Relaxed structures: amorphous Co47Fe33B20

A learned potential made each cell by melting and quenching, and DFT then relaxed it at 0 K.

A cell of the glass, with its volume free (B20Co46Fe32), relaxed in r2SCAN:
98
Lattice="9.961 0 0 0 9.961 0 0 0 9.961" pbc="T T T"
Co 7.308 7.909 0.062
Co 8.815 0.351 0.165
Fe 8.935 6.056 0.282
B 7.04 1.385 0.443
Co 1.448 4.166 0.536
Fe 3.68 9.633 0.54
Co 2.782 1.944 0.736
Fe 5.651 5.941 0.686
Fe 1.12 9.845 0.694
Co 1.089 6.88 0.88
Fe 5.136 1.397 1.254
Fe 3.993 3.869 1.356
Co 3.523 7.382 1.382
Fe 0.409 2.189 1.525
Fe 7.451 4.558 1.523
Co 9.266 8.264 1.607
Co 8.115 2.257 1.826
Fe 7.334 9.856 1.938
Co 5.514 8.549 2.013
Co 2.234 5.532 2.318
Co 7.45 6.804 2.259
B 4.224 5.6 2.398
Fe 9.751 4.56 2.458
B 5.451 6.731 2.628
B 3.564 9.021 2.618
Co 2.303 0.782 2.66
Co 1.646 8.255 2.695
Co 5.95 2.872 2.827
Fe 9.782 0.295 2.907
B 3.841 2.328 2.924
Co 1.873 3.135 3.024
Co 4.754 0.517 3.322
B 7.841 3.657 3.34
Co 0.118 6.777 3.528
Fe 6.012 5.068 3.723
Co 3.743 7.154 3.75
Fe 8.27 8.32 3.844
B 6.342 9.332 3.838
Co 3.903 4.11 3.925
Co 7.376 1.126 4.008
Co 9.417 2.553 4.006
Fe 8.279 5.517 4.429
B 0.542 8.836 4.422
Fe 1.76 5.115 4.481
Fe 2.715 9.343 4.479
Fe 6.063 7.378 4.571
Fe 2.965 1.774 4.9
B 9.027 9.952 4.875
Fe 5.217 2.248 5.047
Co 7.222 3.372 5.173
Fe 0.801 0.893 5.378
Co 1.79 7.289 5.418
Fe 4.875 9.78 5.523
Co 0.902 3.306 5.608
B 5.337 4.259 5.564
Co 7.266 9.299 5.725
Fe 4.12 5.913 5.814
B 3.847 8.016 5.769
B 7.825 7.272 5.889
Co 9.552 8.363 6.124
Co 8.482 1.421 6.235
Fe 9.802 5.842 6.246
Fe 3.4 3.688 6.433
Co 6.757 5.523 6.421
B 1.962 5.457 6.502
B 4.242 1.57 6.749
Co 2.129 9.286 6.693
Co 8.658 3.737 6.966
Fe 5.791 7.819 7.06
Co 6.196 0.843 7.201
B 0.141 2.17 7.234
Co 2.287 1.708 7.296
Fe 5.863 3.163 7.364
B 0.967 7.81 7.443
Fe 3.156 7.132 7.551
Co 1.048 3.931 7.858
B 2.764 5.13 7.932
Co 8.312 6.885 7.878
Co 4.062 9.52 7.861
Fe 0.285 0.148 7.97
Co 7.987 9.326 7.956
Fe 4.902 5.327 8.218
B 9.281 5.088 8.303
Fe 7.909 1.96 8.552
Co 0.986 6.18 8.559
B 6.485 6.594 8.682
Co 7.284 4.753 8.766
B 2.419 0.499 8.94
Co 4.463 1.598 8.86
Co 3.326 3.522 8.935
Co 0.938 2.024 9.226
Co 9.689 8.198 9.233
Co 2.166 8.357 9.188
Co 4.791 7.724 9.326
Fe 6.095 9.798 9.427
Co 9.148 3.621 9.783
Co 3.121 5.825 9.81
Fe 6.068 3.199 9.958

A cell of the glass, with its volume free (B20Co48Fe34), relaxed in r2SCAN:
102
Lattice="10.1095 0 0 0 10.1095 0 0 0 10.1095" pbc="T T T"
Fe 9.976 6.641 0.089
B 8.162 7.655 0.118
Fe 4.073 6.161 0.233
Co 3.679 2.249 0.266
Co 0.473 2.551 0.289
Co 5.718 4.358 0.347
Fe 8.195 3.043 0.43
B 1.158 9.228 0.448
B 9.649 4.66 0.683
Fe 1.728 4.708 0.763
Co 6.415 6.892 0.795
Co 1.886 7.454 0.758
Fe 6.159 1.692 0.939
Co 6.997 9.239 1.001
Co 8.594 0.843 1.245
Co 2.878 0.11 1.266
B 0.667 0.567 1.324
Fe 4.319 8.212 1.53
B 5.041 0.098 1.706
Fe 9.662 8.595 1.656
Co 7.939 4.97 1.855
Co 3.736 4.156 2.023
Fe 1.99 2.318 2.138
B 9.987 1.928 2.198
Co 0.064 3.885 2.388
Fe 6.043 3.414 2.523
Fe 2.801 6.377 2.474
Co 4.265 1.859 2.641
Fe 0.329 6.282 2.635
Fe 5.373 5.887 2.655
B 8.004 9.482 2.671
Fe 8.086 7.112 2.801
Co 1.754 8.694 2.92
B 1.893 4.363 3.034
Co 6.152 8.441 3.01
Co 6.569 0.73 3.088
Co 8.253 2.593 3.204
Fe 9.773 0.228 3.434
Co 4.22 9.758 3.523
B 9.036 4.645 3.747
B 10.028 8.117 3.878
Co 2.349 0.853 3.956
Co 7.12 4.824 4.114
Fe 4.135 7.498 4.218
Fe 0.473 2.489 4.306
B 6.654 2.895 4.51
Co 2.82 3.083 4.53
Co 3.123 5.417 4.47
Fe 8.184 8.933 4.642
Co 6.427 6.869 4.701
B 2.751 8.823 4.681
Co 0.709 4.788 4.756
Co 1.446 7.081 4.769
Co 4.972 1.646 4.873
Fe 4.996 4.232 5.04
Co 8.954 6.336 5.106
Fe 7.311 1.123 5.274
Co 5.836 9.32 5.287
Co 1.082 9.571 5.358
Co 8.478 3.486 5.555
Fe 9.543 1.09 5.866
Co 3.608 10.035 6.027
Fe 4.733 6.398 6.345
Fe 9.748 8.204 6.413
Fe 1.745 1.537 6.645
Co 6.247 3.037 6.615
Fe 2.555 4.564 6.574
Fe 7.025 5.328 6.631
Co 7.059 7.795 6.641
Co 0.396 3.439 6.727
Fe 2.694 7.698 6.708
Co 3.926 2.539 6.77
B 9.067 4.999 6.944
Co 0.676 6.077 6.948
B 7.881 1.822 7.098
Co 8.223 9.819 7.219
Co 5.776 0.697 7.258
B 2.118 9.645 7.479
B 0.342 9.997 7.482
Co 4.898 8.614 7.562
Co 8.132 3.518 8.056
Co 4.4 4.647 8.116
Co 8.722 6.923 8.091
Co 3.576 0.844 8.32
Co 9.649 1.672 8.3
B 4.042 6.888 8.34
B 6.391 4.348 8.44
Co 6.027 6.404 8.523
Co 0.954 8.182 8.475
Fe 2.18 3.122 8.666
Fe 0.083 4.515 8.79
Fe 2.226 5.964 8.764
Co 5.528 2.476 8.861
Co 6.938 8.638 8.866
Fe 7.413 0.968 9.12
Fe 1.422 0.641 9.236
Fe 3.096 8.635 9.27
Fe 9.278 9.355 9.422
Fe 7.886 5.399 9.646
B 5.096 7.92 9.595
Co 5.098 10.035 9.767
B 3.579 4.222 9.932

A cell of the glass, with its volume free (B20Co46Fe32), relaxed in r2SCAN:
98
Lattice="9.9652 0 0 0 9.9652 0 0 0 9.9652" pbc="T T T"
Fe 3.715 7.293 0.238
Fe 0.425 4.665 0.342
Co 5.23 1.674 0.407
Co 6.059 8.075 0.493
Fe 0.508 8.919 0.646
Co 1.687 2.609 0.745
B 0.072 1.238 0.912
Fe 5.132 5.489 0.91
Fe 7.682 5.642 1.032
Co 7.62 1.905 1.103
B 3.372 1.377 1.187
Fe 3.738 3.461 1.761
Co 0.041 6.721 1.788
Co 8.337 8.329 1.779
Co 4.233 9.371 1.788
Co 1.681 0.442 1.852
Fe 2.402 5.623 1.916
Co 9.656 2.97 2.002
Fe 6.131 3.489 2.023
Fe 6.598 9.922 2.012
Fe 2.084 8.061 2.183
B 0.303 4.848 2.439
Co 9.079 0.519 2.589
Co 4.197 7.167 2.593
Co 6.526 7.094 2.714
B 2.671 1.937 2.777
B 7.937 3.129 2.829
Fe 4.715 1.486 2.945
Co 8.376 5.093 3.148
Co 1.696 3.677 3.174
Co 5.365 5.162 3.378
B 8.576 7.095 3.401
Co 6.987 1.624 3.716
Fe 0.212 8.699 3.822
Co 2.864 9.949 3.898
Co 0.572 6.079 4.024
Fe 5.185 9.271 4.006
Fe 1.054 1.459 4.052
B 5.276 3.108 4.087
Co 7.566 8.857 4.06
Co 3.143 5.276 4.233
Co 9.267 3.123 4.352
Co 7.021 3.914 4.639
Fe 2.507 7.678 4.66
Fe 3.378 2.523 4.858
Fe 4.897 7.042 4.87
Fe 8.786 0.762 4.964
Co 7.11 6.331 4.975
B 8.983 7.184 5.085
Co 1.321 3.827 5.442
Fe 5.528 1.31 5.645
B 1.74 5.763 5.635
Co 4.975 4.596 5.707
B 0.137 2.052 5.891
Co 9.17 5.091 5.864
Co 1.127 9.807 5.972
Fe 3.739 9.403 6.063
Co 6.185 8.643 6.161
Co 8.674 8.92 6.214
Co 7.68 2.395 6.28
Co 0.627 7.321 6.25
Fe 3.432 6.455 6.586
B 5.836 6.439 6.744
B 7.156 0.424 6.804
B 3.809 1.7 6.87
Co 1.78 1.923 6.987
Co 6.975 4.685 7.031
Co 3.144 3.842 7.08
Fe 8.055 6.927 7.101
Co 9.857 3.358 7.356
Fe 9.218 0.952 7.536
Fe 1.328 5.269 7.64
Co 5.376 2.826 7.745
B 2.866 0.43 7.759
Fe 2.293 8.298 7.909
Fe 5.085 0.308 8.024
B 8.015 3.268 8.085
B 9.943 6.712 8.051
Co 4.776 7.83 8.094
Fe 4.792 5.168 8.235
Co 9.93 8.741 8.187
Co 7.179 8.921 8.353
B 3.007 6.293 8.541
Co 7.138 1.554 8.633
B 1.437 3.271 8.69
Co 8.79 5.122 8.682
Co 6.595 6.39 8.895
Fe 3.321 2.183 8.991
Co 1.173 0.764 9.074
Co 9.315 2.581 9.528
Co 6.755 3.851 9.576
Co 2.87 4.591 9.633
Fe 8.678 7.39 9.615
Fe 1.319 6.829 9.677
Fe 3.292 9.676 9.716
B 4.734 3.625 9.754
Fe 8.541 0.037 9.938
B 6.354 0.116 9.853

A cell of the glass, with its volume free (B20Co48Fe34), relaxed in r2SCAN:
102
Lattice="10.117 0 0 0 10.117 0 0 0 10.117" pbc="T T T"
B 6.553 3.071 0.075
Co 2.207 4.162 0.053
Fe 2.345 1.826 0.325
Co 8.373 1.91 0.342
Co 6.001 4.986 0.284
Co 5.835 1.222 0.399
Fe 9.97 4.806 0.366
B 4.034 4.956 0.457
Co 9.389 8.904 0.487
Co 5.582 9.052 0.487
Co 1.591 8.686 0.838
Fe 4.273 7.104 0.938
Co 0.34 2.671 1.303
Fe 3.542 10.002 1.447
Co 4.172 3.112 1.513
Fe 7.784 4.356 1.559
Fe 8.709 6.824 1.726
Fe 0.972 6.408 1.774
Fe 7.618 9.767 1.794
Fe 0.06 0.434 1.94
B 5.634 0.374 2.145
Co 3.129 5.378 2.116
Co 6.33 7.088 2.097
B 1.633 3.967 2.168
Fe 6.334 2.479 2.28
Fe 2.175 1.612 2.703
B 1.732 9.69 2.743
Co 9.642 4.535 2.804
Fe 5.44 4.919 2.841
Fe 8.72 2.132 2.856
Fe 2.513 7.819 2.907
B 4.263 6.744 3.135
Fe 5.026 8.788 3.146
Fe 10.018 8.514 3.293
Co 4.415 1.333 3.351
B 8.781 0.163 3.615
Co 3.218 3.501 3.645
B 9.831 6.348 3.689
Co 7.587 8.426 3.73
Co 7.813 5.98 3.763
Co 6.787 0.747 3.914
Co 1.546 5.298 3.855
Co 0.755 2.98 3.991
Co 7.419 3.649 4.139
Co 3.038 9.839 4.348
B 1.1 7.182 4.395
Fe 0.684 0.531 4.491
Co 5.648 6.835 4.517
Co 5.274 2.952 4.827
B 5.939 4.86 4.981
Fe 3.797 5.274 5.102
Co 3.281 7.578 5.095
B 4.623 0.93 5.325
Fe 8.944 2.016 5.3
B 2.047 3.995 5.299
Co 9.342 4.624 5.291
Fe 2.742 1.934 5.458
B 7.162 7.755 5.523
Fe 5.633 9.203 5.533
Fe 9.244 7.238 5.607
Fe 8.593 9.648 5.631
Co 1.136 8.533 5.948
Co 6.654 1.279 6.129
Fe 1.176 5.807 6.075
Co 7.224 5.86 6.06
Co 0.791 3.028 6.506
Fe 7.252 3.557 6.669
Fe 3.309 9.695 6.814
Co 0.698 0.576 6.885
Co 5.127 4.603 6.916
Fe 4.964 7.241 6.895
Fe 4.637 2.139 7.082
B 9.302 3.829 7.368
Fe 2.859 4.222 7.398
Co 2.624 6.994 7.421
B 7.469 10.087 7.37
B 0.419 7.199 7.517
Co 7.272 8.008 7.477
Co 8.947 5.836 7.645
Fe 8.844 1.599 7.743
Co 9.324 8.961 7.822
Fe 2.327 1.816 8.02
Co 5.596 9.635 8.033
Co 0.9 5.124 8.298
Fe 6.663 5.887 8.343
Co 6.578 1.869 8.467
B 6.15 3.861 8.538
Co 1.381 8.696 8.519
Co 4.258 5.891 8.817
Co 0.376 2.93 8.947
B 5.577 7.666 8.949
Co 4.138 0.831 9.133
Co 8.103 3.911 9.065
Co 3.685 8.484 9.089
Co 4.373 3.305 9.219
Fe 7.685 9.957 9.418
Fe 0.299 0.625 9.514
Co 9.887 6.993 9.526
B 2.39 10.058 9.535
Co 2.14 6.543 9.816
B 8.186 5.766 9.881
Co 7.316 7.547 10.034
